Relaxed structures from a DFT study of these cases:
- an In vacancy with added H near the interface of amorphous HfO2 on amorphous In2O3
- an In vacancy near the interface of amorphous HfO2 on amorphous In2O3

They can include metastable forms and reference structures, such as a clean host or a free molecule. Learned potentials proposed many of the starting structures, and made any amorphous part.

A periodic cell (Hf40In51O158, charge +1), relaxed in HSE06:
249
Lattice="11 0 0 0 11 0 0 0 26.2338" pbc="T T T"
O 7.816 3.689 0.027
O 10.845 9.49 0.002
O 9.555 7.105 0.235
Hf 7.719 8.094 0.257
O 5.815 9.377 0.319
Hf 5.817 5.333 0.398
In 1.904 5.581 0.381
O 0.066 4.501 0.462
O 4.069 6.251 0.465
In 9.821 0.227 0.648
O 1.039 0.843 0.587
O 7.737 0.897 0.79
O 2.77 3.61 1.001
O 2.693 9.709 1.049
In 4.078 8.21 1.104
In 5.771 0.25 1.472
In 0.815 2.873 1.51
O 6.819 6.886 1.636
O 3.836 1.218 1.655
O 8.661 9.277 1.712
In 10.838 8.193 1.819
O 1.653 7.108 1.863
O 9.94 1.899 1.989
In 7.975 2.781 2.158
O 5.732 4.46 2.197
In 2.152 0.107 2.47
O 6.159 1.905 2.754
In 4.261 2.989 2.757
O 8.505 4.619 3.024
O 1.186 4.661 3.018
O 0.33 9.992 3.01
O 4.32 7.58 3.077
O 1.44 1.877 3.342
O 5.745 10.139 3.34
In 7.535 9.09 3.401
In 6.808 5.775 3.455
In 2.607 6.318 3.524
O 10.245 7.29 3.692
In 10.352 5.166 3.775
In 10.34 1.365 3.996
O 3.632 4.479 4.181
O 8.299 1.959 4.252
O 2.793 10.442 4.544
O 7.386 7.431 4.55
In 6.393 0.87 4.661
In 4.315 8.888 4.739
O 4.357 1.982 4.774
O 10.557 3.277 4.828
In 1.726 3.493 4.793
In 0.963 9.384 4.918
O 2.317 7.79 5.007
O 7.986 10.339 4.985
O 6.729 4.899 5.448
In 9.262 7.387 5.557
O 10.859 0.285 5.654
In 8.477 3.456 5.736
In 5.092 3.651 5.756
O 1.33 5.335 5.776
O 9.491 5.407 5.885
O 4.741 7.305 6.02
In 3.25 0.714 6.207
O 5.158 10.681 6.175
O 6.672 2.219 6.395
O 10.67 8.726 6.445
O 1.98 2.382 6.555
In 9.183 10.234 6.576
In 2.927 6.338 6.698
In 6.424 6.596 6.925
O 4.24 4.685 7.238
O 8.073 8.011 7.192
In 10.966 4.95 7.385
In 0.325 1.448 7.544
O 9.771 3.125 7.48
O 1.743 10.74 7.738
In 6.018 0.722 7.825
O 2.461 7.839 8.023
O 9.561 0.401 8.156
O 4.08 1.512 8.19
O 1.851 4.988 8.394
O 7.732 5.378 8.46
In 0.731 8.896 8.48
In 3.151 3.415 8.581
O 10.801 6.802 8.556
O 5.536 7.003 8.813
In 8.808 7.267 8.996
O 6.961 10.05 9.092
O 7.067 1.744 9.291
In 8.639 3.406 9.288
O 1.433 2.042 9.382
In 3.909 8.045 9.425
O 4.731 9.997 9.382
In 2.789 0.372 9.601
O 9.937 9.134 9.715
O 10.446 4.393 9.849
In 8.663 0.118 10.021
In 6.242 5.469 9.994
O 4.567 4.038 10.104
In 1.064 5.797 10.112
O 5.942 10.043 10.091
O 2.034 9.508 10.251
O 9.447 1.913 10.784
In 5.622 2.326 10.785
O 7.306 3.875 10.901
O 2.932 6.927 10.905
O 8.136 7.213 10.951
In 0.341 2.881 11.062
O 3.795 1.327 11.175
O 1.907 4.322 11.463
O 0.342 6.957 11.704
In 9.713 8.388 11.726
O 5.62 6.123 11.823
In 3.752 5.232 11.947
In 1.896 8.433 12.028
O 8.663 10.274 12.016
O 6.73 1.371 12.239
In 8.216 2.894 12.479
O 0.974 1.736 12.805
O 10.108 3.797 12.803
In 7.125 7.069 12.838
In 3.016 2.186 12.895
O 4.474 3.6 13.122
O 0.193 9.286 13.085
O 5.93 8.788 13.236
In 6.861 10.58 13.181
In 10.733 5.642 13.252
O 9.208 7.182 13.519
O 3.139 8.992 13.534
In 10.048 10.929 13.572
O 9.153 1.722 14.004
O 3.81 6.068 14.092
O 7.114 3.658 14.235
O 1.297 4.212 14.271
O 3.588 1.002 14.515
Hf 0.071 2.692 14.572
O 6.334 6.359 14.664
Hf 4.548 8.072 14.748
O 8.79 9.57 14.72
In 2.153 10.468 14.681
Hf 5.285 4.441 14.825
O 0.56 6.604 14.868
O 6.785 0.478 15.122
O 0.395 0.585 15.111
Hf 10.276 8.152 15.29
Hf 2.284 5.584 15.485
Hf 7.842 2.34 15.633
O 9.61 3.737 15.638
O 1.089 8.977 15.664
O 3.476 3.946 15.88
O 6.136 8.606 15.931
O 3.754 9.82 16.037
Hf 4.815 0.675 16.19
O 5.811 2.682 16.279
O 9.048 6.638 16.288
O 3.276 7.271 16.262
Hf 7.983 10.199 16.543
O 9.053 0.937 16.575
O 0.847 2.501 16.55
Hf 7.006 6.962 16.599
O 5.625 5.396 16.754
O 9.954 9.464 16.97
Hf 9.305 4.818 17.286
Hf 2.208 8.649 17.309
Hf 0.017 0.848 17.392
O 1.675 5.133 17.362
O 7.974 3.313 17.486
O 6.17 10.845 17.503
O 3.563 1.229 17.605
Hf 2.492 3.207 17.638
O 7.782 8.481 17.802
O 1.405 10.483 17.91
Hf 6.165 4.028 18.035
O 0.589 7.566 18.048
O 7.568 5.674 18.289
O 4.319 3.484 18.555
O 10.541 4.52 18.757
O 8.402 10.487 18.829
O 1.434 1.766 18.925
Hf 9.894 8.68 18.881
O 10.025 1.621 19.048
O 3.128 9.135 19.105
Hf 6.509 9.751 19.143
Hf 1.147 5.903 19.318
O 5.786 7.889 19.298
Hf 2.85 0.225 19.373
O 3.063 6.375 19.54
O 2.065 3.974 19.624
O 8.945 7.287 19.928
O 4.893 10.743 19.957
Hf 0.175 3 20.128
O 6.046 4.504 20.106
Hf 7.07 6.449 20.255
O 10.425 9.991 20.286
Hf 3.966 7.779 20.437
Hf 8.899 0.652 20.458
Hf 4.033 3.693 20.533
O 0.382 7.519 20.548
O 7.153 1.837 20.629
O 3.61 1.736 20.797
O 7.144 10.268 21.082
O 0.22 4.965 21.152
O 1.865 10.808 21.198
O 8.381 5.161 21.264
O 9.547 2.518 21.367
O 5.408 6.786 21.46
Hf 5.589 0.804 21.573
Hf 0.794 9.147 21.719
Hf 9.841 6.566 21.831
Hf 7.389 3.534 21.858
O 1.053 2.527 21.985
O 3.152 4.738 21.98
O 2.718 8.165 21.968
O 7.758 7.585 22.061
O 5.321 2.876 22.165
O 9.272 0.165 22.418
O 9.97 8.552 22.632
Hf 2.441 1.12 22.819
O 4.213 10.958 22.756
Hf 8.015 9.585 22.917
Hf 1.268 4.483 22.973
O 6.38 4.863 23.138
O 0.701 6.534 23.075
Hf 10.181 1.837 23.318
Hf 6.339 6.88 23.377
O 8.145 2.806 23.541
O 6.732 0.368 23.552
Hf 4.389 4.415 23.636
O 6.112 8.902 23.629
O 0.789 0.661 23.843
O 2.989 2.834 23.828
O 1.125 9.097 23.8
O 9.33 6.257 23.912
O 4.434 6.485 23.852
Hf 2.554 7.36 23.922
O 10.73 3.705 24.011
O 2.455 5.233 24.484
Hf 5 10.339 24.554
Hf 10.454 7.893 24.662
O 8.555 8.995 24.81
O 3.135 0.469 24.875
O 3.485 8.914 24.95
O 9.327 1.186 25.07
Hf 7.405 1.828 25.159
In 9.465 4.806 25.436
O 6.841 6.589 25.36
O 5.073 3.819 25.467
O 1.244 7.32 25.527
Hf 1.711 10.188 25.528
O 5.503 1.07 25.677
In 3.609 2.224 25.907

A periodic cell (Hf40In51O158, net moment 1 μB), relaxed in HSE06:
249
Lattice="11 0 0 0 11 0 0 0 26.2338" pbc="T T T"
O 7.819 3.666 -0.001
O 9.534 7.121 0.24
Hf 7.698 8.108 0.247
O 5.787 9.399 0.309
Hf 5.756 5.392 0.39
In 1.885 5.622 0.438
O 0.044 4.537 0.452
O 4.027 6.325 0.471
O 1.022 0.86 0.569
In 9.804 0.221 0.662
O 7.72 0.904 0.789
O 2.744 3.647 0.986
O 2.698 9.743 1.041
In 4.073 8.246 1.213
In 5.746 0.293 1.463
In 0.792 2.891 1.465
O 3.816 1.264 1.637
O 6.736 6.938 1.615
O 8.644 9.307 1.676
In 10.814 8.225 1.824
O 1.651 7.173 1.912
O 9.911 1.932 1.957
In 7.945 2.803 2.145
O 5.687 4.493 2.168
In 2.127 0.136 2.458
O 6.139 1.94 2.759
In 4.237 3.025 2.764
O 8.454 4.672 2.926
O 1.143 4.723 2.985
O 0.262 10.052 2.981
O 4.27 7.602 3.177
O 1.419 1.927 3.293
O 5.711 10.176 3.291
In 6.747 5.785 3.444
In 7.492 9.13 3.356
In 2.518 6.371 3.631
In 10.283 5.194 3.715
O 10.224 7.332 3.686
In 10.324 1.419 3.958
O 3.601 4.499 4.19
O 8.28 2.002 4.257
O 7.328 7.46 4.454
O 2.699 10.483 4.482
In 6.36 0.873 4.677
O 4.318 1.984 4.742
In 1.695 3.538 4.741
O 10.541 3.318 4.798
In 4.265 8.939 4.822
In 0.867 9.442 4.914
O 7.966 10.367 4.939
O 2.255 7.889 5.101
O 6.676 4.834 5.415
In 9.158 7.419 5.525
O 10.86 0.372 5.621
O 1.366 5.419 5.712
In 8.44 3.458 5.767
In 5.065 3.558 5.83
O 9.467 5.411 5.779
In 3.158 0.745 6.147
O 4.663 7.361 6.142
O 5.013 10.633 6.07
O 6.633 2.134 6.447
O 10.515 8.814 6.434
O 1.941 2.453 6.503
In 9.168 10.446 6.54
In 2.888 6.406 6.775
In 6.253 6.369 6.992
O 7.938 7.564 7.137
O 4.35 4.77 7.274
In 10.949 5.031 7.266
O 9.797 3.203 7.494
In 0.37 1.54 7.579
O 1.71 10.78 7.675
O 7.306 9.928 7.823
In 5.776 0.482 7.921
O 4.029 1.64 8.045
O 9.692 0.462 8.206
O 1.839 4.983 8.319
O 2.346 7.755 8.262
O 10.723 6.807 8.468
In 0.676 9.005 8.493
In 3.183 3.466 8.602
O 7.681 5.209 8.552
O 5.546 6.961 8.909
In 8.726 7.257 8.979
O 7.437 9.411 9.014
O 4.548 10.181 9.183
In 8.763 3.522 9.347
O 6.966 1.288 9.428
O 1.504 2.12 9.406
In 4.034 8.236 9.377
In 2.834 0.359 9.558
O 9.92 9.146 9.71
In 8.72 0.165 10.036
O 10.507 4.499 9.959
In 1.132 5.983 9.97
In 6.213 5.391 10.066
O 4.522 3.997 10.185
O 1.796 9.689 10.312
O 9.491 1.984 10.773
In 5.641 2.206 10.81
O 7.272 3.711 10.865
O 3.09 7.076 10.924
O 8.15 7.191 10.959
In 0.406 2.956 11.079
O 3.786 1.328 11.199
O 1.765 4.639 11.587
O 0.408 7.096 11.588
In 9.733 8.398 11.703
In 3.744 5.307 11.985
O 5.726 5.947 11.961
In 1.952 8.534 11.996
O 8.718 10.3 12.004
O 6.725 1.357 12.364
In 8.234 2.891 12.505
O 1.017 1.791 12.799
O 10.125 3.814 12.858
In 7.204 7.035 12.869
In 3.073 2.132 12.951
In 0.022 5.61 13.045
O 4.418 3.635 13.172
O 5.972 8.755 13.227
O 0.194 9.249 13.19
In 6.937 10.538 13.237
O 9.295 7.152 13.467
O 3.176 9.021 13.555
In 10.078 10.927 13.59
O 9.176 1.715 14.015
O 3.842 6.107 14.12
O 7.132 3.652 14.263
O 1.366 4.186 14.308
O 3.611 0.978 14.57
Hf 0.094 2.711 14.575
O 6.371 6.367 14.693
O 8.763 9.569 14.68
In 2.172 10.443 14.737
Hf 5.312 4.46 14.82
O 0.633 6.597 14.768
Hf 4.585 8.092 14.762
O 0.43 0.596 15.113
O 6.806 0.468 15.164
Hf 10.314 8.117 15.182
Hf 2.317 5.598 15.506
Hf 7.867 2.321 15.657
O 9.63 3.694 15.68
O 1.115 8.938 15.693
O 3.515 3.969 15.917
O 6.202 8.62 15.93
O 3.793 9.806 16.072
Hf 4.849 0.674 16.224
O 5.835 2.667 16.31
O 9.069 6.615 16.267
O 3.318 7.272 16.298
Hf 7.999 10.163 16.54
O 9.081 0.906 16.583
O 0.88 2.505 16.563
Hf 7.043 6.949 16.606
O 5.654 5.392 16.766
O 9.943 9.387 16.918
Hf 9.327 4.808 17.292
Hf 2.222 8.629 17.339
Hf 0.044 0.865 17.396
O 1.677 5.141 17.37
O 7.994 3.3 17.51
O 6.194 10.834 17.529
O 3.583 1.229 17.631
Hf 2.514 3.218 17.647
O 7.792 8.458 17.84
O 1.418 10.483 17.903
Hf 6.183 4.018 18.041
O 0.609 7.56 18.087
O 7.592 5.666 18.297
O 4.338 3.482 18.572
O 10.557 4.517 18.773
O 8.431 10.471 18.825
O 1.448 1.765 18.938
Hf 9.887 8.674 18.853
O 10.04 1.622 19.05
O 3.126 9.136 19.139
Hf 6.526 9.744 19.157
Hf 1.156 5.902 19.343
O 5.789 7.89 19.319
Hf 2.862 0.225 19.385
O 3.075 6.379 19.544
O 2.082 3.975 19.633
O 8.979 7.269 19.929
O 4.907 10.739 19.97
Hf 0.19 2.998 20.138
O 6.066 4.5 20.114
Hf 7.088 6.447 20.253
O 10.44 9.973 20.273
Hf 8.916 0.645 20.454
Hf 4.046 3.692 20.545
Hf 3.973 7.774 20.46
O 7.166 1.832 20.629
O 0.413 7.496 20.589
O 3.615 1.736 20.806
O 7.164 10.271 21.08
O 0.232 4.956 21.17
O 1.869 10.809 21.208
O 8.389 5.16 21.275
O 9.558 2.512 21.367
O 5.417 6.763 21.465
Hf 5.604 0.799 21.585
Hf 0.796 9.145 21.722
Hf 9.856 6.561 21.839
Hf 7.395 3.531 21.857
O 1.059 2.523 21.994
O 3.157 4.745 21.982
O 7.759 7.594 22.046
O 2.725 8.158 21.989
O 5.329 2.872 22.169
O 9.29 0.157 22.411
O 9.972 8.547 22.634
Hf 2.45 1.121 22.821
O 4.216 10.961 22.758
Hf 8.02 9.585 22.915
Hf 1.278 4.477 22.999
O 6.385 4.857 23.144
O 0.693 6.52 23.109
Hf 10.186 1.831 23.32
Hf 6.354 6.877 23.372
O 6.737 0.363 23.537
O 8.155 2.797 23.533
Hf 4.389 4.429 23.638
O 6.112 8.899 23.627
O 0.795 0.654 23.844
O 2.977 2.852 23.825
O 1.113 9.089 23.805
O 9.31 6.261 23.911
O 4.447 6.492 23.866
Hf 2.556 7.361 23.947
O 10.729 3.696 24.02
O 2.463 5.244 24.499
Hf 4.994 10.334 24.564
Hf 10.45 7.893 24.671
O 8.55 9 24.804
O 3.134 0.49 24.873
O 3.467 8.942 24.925
O 9.326 1.164 25.064
Hf 7.411 1.826 25.157
In 9.442 4.806 25.426
O 6.85 6.584 25.351
O 5.044 3.853 25.477
O 1.238 7.329 25.55
Hf 1.706 10.201 25.516
O 5.498 1.092 25.656
In 3.597 2.25 25.907
O 10.843 9.498 26.227

A periodic cell (Hf40In51O158, net moment 1 μB), relaxed in HSE06:
249
Lattice="11 0 0 0 11 0 0 0 26.2338" pbc="T T T"
O 7.816 3.668 0.005
O 10.85 9.524 0.002
O 9.535 7.17 0.268
Hf 7.707 8.135 0.256
O 5.784 9.429 0.318
O 0.029 4.559 0.441
Hf 5.735 5.416 0.383
In 1.87 5.645 0.445
O 4.008 6.35 0.476
O 1.034 0.884 0.569
In 9.813 0.248 0.662
O 7.722 0.913 0.793
O 2.739 3.667 0.988
O 2.7 9.754 1.047
In 4.093 8.271 1.209
In 5.74 0.32 1.467
In 0.788 2.919 1.459
O 3.808 1.287 1.641
O 6.717 6.992 1.636
O 8.641 9.339 1.708
In 10.799 8.258 1.839
O 9.918 1.968 1.943
O 1.618 7.188 1.931
In 7.943 2.834 2.123
O 5.681 4.535 2.167
In 2.123 0.164 2.445
O 6.129 1.981 2.745
In 4.23 3.061 2.745
O 1.117 4.733 2.969
O 8.419 4.692 2.976
O 0.281 10.075 2.999
O 4.263 7.616 3.179
O 1.407 1.948 3.305
O 5.701 10.21 3.306
In 6.724 5.855 3.441
In 7.486 9.171 3.381
In 2.491 6.405 3.645
In 10.265 5.239 3.698
O 10.178 7.361 3.697
In 10.328 1.472 3.956
O 8.295 2.011 4.203
O 3.589 4.538 4.167
O 7.312 7.516 4.519
O 2.731 10.53 4.494
In 6.367 0.958 4.675
O 4.313 2.038 4.745
In 1.694 3.57 4.73
O 10.523 3.384 4.809
In 4.268 8.975 4.794
In 0.896 9.505 4.938
O 7.898 10.393 5.006
O 2.267 7.937 5.124
O 6.639 4.999 5.423
O 10.808 0.391 5.616
In 9.158 7.472 5.566
In 8.398 3.506 5.716
O 1.369 5.479 5.659
In 5.063 3.666 5.791
O 9.405 5.468 5.799
In 3.168 0.808 6.134
O 5.08 10.677 6.065
O 4.654 7.461 6.178
O 6.662 2.322 6.34
O 10.559 8.824 6.426
O 1.894 2.459 6.489
In 9.151 10.398 6.546
In 2.89 6.438 6.788
In 6.332 6.572 6.937
O 4.248 4.783 7.245
In 10.943 5.021 7.19
O 7.934 7.998 7.205
O 9.794 3.198 7.45
In 0.304 1.513 7.547
O 1.629 10.755 7.641
In 5.679 0.292 7.946
O 4.016 1.609 8.019
O 9.575 0.435 8.192
O 1.774 4.919 8.261
O 10.69 6.795 8.392
O 2.312 7.635 8.404
In 3.152 3.439 8.541
O 7.737 5.328 8.464
In 0.654 8.966 8.499
O 5.558 6.935 8.863
In 8.73 7.262 8.98
O 4.33 10.097 8.977
O 6.905 1.213 9.25
In 8.807 3.551 9.28
O 1.457 2.093 9.363
In 2.731 0.336 9.531
In 4.077 8.173 9.475
O 9.82 9.112 9.664
O 7.024 9.556 9.843
In 1.146 5.988 9.883
O 10.514 4.49 9.978
In 6.245 5.379 10.011
In 8.645 0.086 10.06
O 4.518 3.989 10.116
O 1.689 9.692 10.317
O 9.461 1.93 10.687
In 5.618 2.192 10.657
O 7.28 3.656 10.716
O 6.202 9.413 10.837
O 3.157 7.098 11.023
O 8.184 7.078 10.967
O 3.793 1.28 11.119
In 0.396 2.902 11.058
O 1.784 4.654 11.532
O 0.406 7.092 11.473
In 9.725 8.361 11.687
O 5.764 5.879 11.926
In 3.778 5.279 11.972
In 1.908 8.524 11.999
O 8.705 10.224 12.114
O 6.728 1.304 12.165
In 8.254 2.809 12.397
O 1.079 1.789 12.755
O 10.141 3.75 12.789
In 3.117 2.075 12.905
In 0.133 5.51 12.89
In 7.235 6.943 12.879
In 6.748 10.475 13.023
O 4.407 3.618 13.15
O 0.172 9.191 13.171
O 9.377 7.053 13.421
O 6.005 8.625 13.428
O 3.145 9.045 13.532
In 9.971 10.784 13.738
O 9.198 1.668 13.946
O 7.11 3.502 14.103
O 4.001 6.071 14.183
O 1.377 4.128 14.287
O 3.649 0.903 14.508
Hf 0.103 2.647 14.547
O 0.85 6.593 14.511
O 6.755 6.095 14.71
In 2.124 10.414 14.732
Hf 5.385 4.405 14.792
Hf 4.482 8.096 14.823
O 8.908 9.358 14.939
O 6.858 0.389 15.068
O 0.426 0.556 15.076
Hf 10.392 7.88 15.073
Hf 2.37 5.512 15.476
Hf 7.871 2.297 15.557
O 9.629 3.673 15.605
O 1.021 8.906 15.731
O 3.538 3.899 15.901
O 5.985 8.365 16.102
O 3.734 9.78 16.057
Hf 4.868 0.666 16.166
O 5.846 2.641 16.23
O 9.272 6.564 16.3
O 3.217 7.235 16.289
O 9.106 0.991 16.527
O 0.885 2.452 16.537
Hf 7.12 6.884 16.569
Hf 8.113 10.234 16.626
O 5.654 5.377 16.738
Hf 9.37 4.73 17.261
O 1.656 5.099 17.326
Hf 2.222 8.63 17.34
O 10.11 9.848 17.289
Hf 0.035 0.772 17.438
O 7.974 3.282 17.437
O 6.163 10.732 17.424
O 3.626 1.232 17.592
Hf 2.51 3.16 17.613
O 7.974 8.463 17.768
O 1.573 10.507 17.876
Hf 6.188 4.014 18.015
O 0.616 7.54 18.089
O 7.628 5.642 18.27
O 4.346 3.468 18.556
O 10.567 4.468 18.774
O 1.462 1.732 18.947
Hf 9.973 8.627 18.89
O 8.248 10.619 18.852
O 10.047 1.591 19.069
O 3.184 9.101 19.148
Hf 6.472 9.754 19.137
Hf 1.162 5.862 19.322
O 5.839 7.867 19.329
Hf 2.893 0.218 19.367
O 3.084 6.327 19.541
O 2.084 3.949 19.611
O 4.926 10.817 19.919
O 8.977 7.242 19.957
Hf 0.201 2.969 20.135
O 6.08 4.497 20.092
Hf 7.105 6.432 20.243
O 10.4 9.966 20.299
Hf 8.885 0.655 20.463
Hf 4.046 3.7 20.523
Hf 3.981 7.72 20.46
O 0.409 7.511 20.562
O 7.159 1.851 20.665
O 3.615 1.749 20.823
O 7.104 10.257 21.11
O 0.246 4.958 21.156
O 1.88 10.793 21.196
O 8.393 5.156 21.306
O 9.562 2.511 21.373
O 5.431 6.732 21.472
Hf 5.598 0.815 21.585
Hf 0.803 9.143 21.728
Hf 9.858 6.563 21.84
Hf 7.393 3.539 21.882
O 1.064 2.518 21.996
O 3.157 4.746 21.976
O 2.731 8.136 21.98
O 7.761 7.595 22.064
O 5.325 2.895 22.179
O 9.266 0.159 22.426
O 9.975 8.546 22.644
Hf 2.457 1.121 22.809
O 4.22 10.952 22.751
Hf 8.01 9.582 22.911
Hf 1.284 4.481 22.987
O 0.696 6.524 23.098
O 6.396 4.856 23.186
Hf 10.193 1.822 23.313
Hf 6.359 6.879 23.379
O 6.732 0.376 23.563
O 8.169 2.811 23.552
Hf 4.39 4.43 23.632
O 6.112 8.899 23.651
O 0.801 0.642 23.832
O 2.978 2.852 23.825
O 1.121 9.086 23.804
O 9.316 6.268 23.933
O 4.449 6.494 23.871
Hf 2.557 7.36 23.948
O 10.739 3.69 24.01
O 2.457 5.249 24.496
Hf 4.996 10.345 24.568
Hf 10.443 7.904 24.681
O 8.552 9.018 24.814
O 3.137 0.494 24.869
O 3.469 8.945 24.931
O 9.336 1.173 25.068
Hf 7.412 1.814 25.153
In 9.438 4.769 25.389
O 6.849 6.609 25.373
O 5.023 3.877 25.489
Hf 1.714 10.202 25.511
O 1.236 7.342 25.553
O 5.489 1.113 25.667
In 3.584 2.262 25.902

A periodic cell (Hf40In51O158, charge -1), relaxed in HSE06:
249
Lattice="11 0 0 0 11 0 0 0 26.2338" pbc="T T T"
O 9.521 7.11 0.229
Hf 7.692 8.115 0.249
O 5.786 9.413 0.283
O 0.049 4.529 0.43
Hf 5.705 5.431 0.398
In 1.864 5.64 0.459
O 3.989 6.374 0.473
O 1.025 0.862 0.569
In 9.82 0.231 0.661
O 7.733 0.874 0.766
O 2.735 3.665 0.992
O 2.71 9.749 1.048
In 4.112 8.28 1.26
In 5.751 0.317 1.448
In 0.784 2.91 1.497
O 3.807 1.275 1.633
O 6.68 6.988 1.617
O 8.664 9.282 1.672
O 1.615 7.188 1.926
In 10.784 8.235 1.854
O 9.903 1.942 1.952
In 7.952 2.852 2.146
O 5.652 4.537 2.168
In 2.123 0.14 2.476
O 6.137 1.979 2.707
In 4.222 3.044 2.769
O 8.453 4.75 2.868
O 1.107 4.744 2.984
O 0.248 10.066 2.979
O 4.255 7.607 3.209
O 5.738 10.19 3.245
O 1.411 1.933 3.301
In 7.52 9.152 3.368
In 6.729 5.817 3.451
In 2.491 6.376 3.639
O 10.212 7.362 3.737
In 10.258 5.216 3.765
In 10.283 1.421 3.965
O 8.255 2.074 4.219
O 3.551 4.501 4.192
O 7.33 7.489 4.471
O 2.679 10.465 4.482
In 6.369 0.876 4.633
O 4.328 1.974 4.71
O 10.522 3.322 4.775
In 1.654 3.556 4.762
In 4.243 8.905 4.884
In 0.83 9.446 4.927
O 8.055 10.457 4.855
O 2.22 7.88 5.115
O 6.625 4.811 5.356
O 10.859 0.389 5.623
In 9.133 7.426 5.589
In 8.381 3.47 5.795
O 1.272 5.409 5.761
O 9.421 5.402 5.804
In 5.053 3.519 5.853
O 5.011 10.61 6.026
In 3.186 0.736 6.135
O 4.64 7.298 6.165
O 6.63 2.105 6.403
O 1.986 2.46 6.504
O 10.476 8.844 6.467
In 9.14 10.513 6.582
In 2.829 6.381 6.787
In 6.215 6.259 7.042
O 7.907 7.441 7.201
O 4.288 4.745 7.254
O 9.764 3.121 7.443
In 10.846 5.021 7.37
In 0.414 1.55 7.56
O 7.38 10.027 7.692
O 1.782 10.789 7.651
In 5.843 0.438 7.905
O 4.094 1.649 8.033
O 2.364 7.785 8.243
O 9.881 0.394 8.277
O 1.811 4.999 8.345
O 7.366 4.821 8.353
O 10.661 6.856 8.512
In 0.729 9.053 8.502
In 3.169 3.466 8.596
O 5.566 6.96 8.943
In 8.71 7.671 9.017
O 7.582 9.598 9.052
O 4.607 10.189 9.178
O 7.058 1.458 9.342
In 8.607 3.332 9.257
O 1.545 2.12 9.406
In 4.054 8.244 9.367
In 2.902 0.373 9.53
O 10.432 4.407 9.796
O 10.091 9.167 9.852
In 8.755 0.109 10.019
In 6.246 5.372 10.046
In 1.026 5.967 9.976
O 4.497 4.005 10.194
O 1.912 9.691 10.305
O 9.477 1.931 10.809
In 5.667 2.233 10.759
O 7.285 3.739 10.917
O 3.104 7.072 10.921
In 0.362 2.946 11.03
O 8.185 7.191 10.957
O 3.839 1.319 11.188
O 1.712 4.628 11.57
O 0.432 7.075 11.641
In 9.765 8.373 11.788
In 3.737 5.291 11.927
O 5.731 5.931 11.952
In 1.982 8.525 11.978
O 8.708 10.266 12.048
O 6.716 1.349 12.326
In 8.249 2.866 12.494
O 1.026 1.8 12.79
O 10.135 3.803 12.844
In 7.206 7.022 12.847
In 3.084 2.111 12.918
In 0.054 5.584 13.08
O 4.386 3.646 13.171
O 5.975 8.742 13.235
O 0.238 9.263 13.213
In 6.904 10.54 13.203
O 9.304 7.129 13.505
O 3.187 9.008 13.56
In 10.062 10.909 13.601
O 9.179 1.708 14.023
O 3.857 6.104 14.127
O 7.124 3.632 14.259
O 1.365 4.188 14.325
O 3.614 0.963 14.554
Hf 0.102 2.696 14.562
O 6.399 6.355 14.686
O 8.791 9.532 14.719
In 2.164 10.43 14.716
Hf 5.312 4.462 14.796
O 0.649 6.594 14.798
Hf 4.588 8.075 14.757
O 6.812 0.451 15.149
O 0.429 0.587 15.113
Hf 10.328 8.103 15.223
Hf 2.334 5.594 15.515
Hf 7.865 2.314 15.651
O 9.633 3.69 15.673
O 1.123 8.94 15.712
O 3.522 3.959 15.92
O 6.187 8.602 15.944
O 3.783 9.803 16.078
Hf 4.846 0.664 16.215
O 5.837 2.648 16.314
O 9.09 6.612 16.289
O 3.329 7.265 16.31
Hf 8.008 10.16 16.544
O 9.08 0.904 16.584
O 0.882 2.491 16.562
Hf 7.05 6.941 16.598
O 5.657 5.386 16.754
O 9.969 9.418 16.953
Hf 9.331 4.795 17.289
Hf 2.244 8.633 17.342
Hf 0.045 0.845 17.392
O 1.687 5.133 17.376
O 7.994 3.294 17.507
O 6.194 10.825 17.521
O 3.587 1.224 17.627
Hf 2.516 3.208 17.643
O 7.803 8.454 17.833
O 1.429 10.479 17.921
Hf 6.18 4.012 18.03
O 0.619 7.556 18.085
O 7.591 5.66 18.294
O 4.338 3.477 18.572
O 10.562 4.511 18.77
O 8.426 10.471 18.831
O 1.454 1.762 18.939
Hf 9.905 8.668 18.868
O 10.047 1.614 19.047
O 3.142 9.133 19.149
Hf 6.527 9.742 19.154
Hf 1.16 5.898 19.341
O 5.795 7.888 19.326
Hf 2.868 0.224 19.388
O 3.079 6.374 19.549
O 2.085 3.971 19.633
O 8.98 7.262 19.929
O 4.914 10.748 19.965
Hf 0.196 2.994 20.135
O 6.068 4.497 20.109
Hf 7.09 6.441 20.251
O 10.442 9.976 20.281
Hf 8.917 0.646 20.453
Hf 4.048 3.691 20.545
Hf 3.977 7.766 20.469
O 7.168 1.832 20.629
O 0.41 7.506 20.581
O 3.615 1.738 20.808
O 7.162 10.269 21.078
O 0.235 4.96 21.164
O 1.873 10.806 21.21
O 8.39 5.159 21.278
O 9.562 2.512 21.359
O 5.421 6.753 21.469
Hf 5.608 0.798 21.588
Hf 0.801 9.146 21.731
Hf 9.856 6.563 21.841
Hf 7.395 3.529 21.858
O 1.064 2.527 21.991
O 3.16 4.747 21.98
O 7.759 7.595 22.043
O 2.726 8.153 21.993
O 5.33 2.87 22.169
O 9.287 0.159 22.409
O 9.972 8.55 22.634
Hf 2.454 1.124 22.825
O 4.215 10.962 22.755
Hf 8.016 9.588 22.914
Hf 1.278 4.483 22.999
O 6.387 4.852 23.147
O 0.691 6.525 23.104
Hf 10.189 1.835 23.317
Hf 6.365 6.873 23.378
O 6.738 0.355 23.531
O 8.156 2.785 23.523
Hf 4.388 4.432 23.642
O 6.107 8.895 23.62
O 0.797 0.655 23.836
O 2.976 2.856 23.827
O 1.112 9.091 23.809
O 9.303 6.267 23.905
O 4.455 6.494 23.875
O 10.721 3.707 24.004
Hf 2.558 7.364 23.958
O 2.463 5.25 24.495
Hf 4.994 10.336 24.566
Hf 10.446 7.901 24.675
O 8.543 9.001 24.801
O 3.134 0.496 24.873
O 3.464 8.953 24.914
O 9.343 1.165 25.056
Hf 7.424 1.822 25.163
In 9.436 4.822 25.432
O 6.85 6.578 25.359
O 5.024 3.879 25.489
O 1.232 7.329 25.547
Hf 1.712 10.202 25.53
O 5.497 1.111 25.643
In 3.585 2.258 25.917
O 7.836 3.645 26.223
O 10.843 9.496 26.223
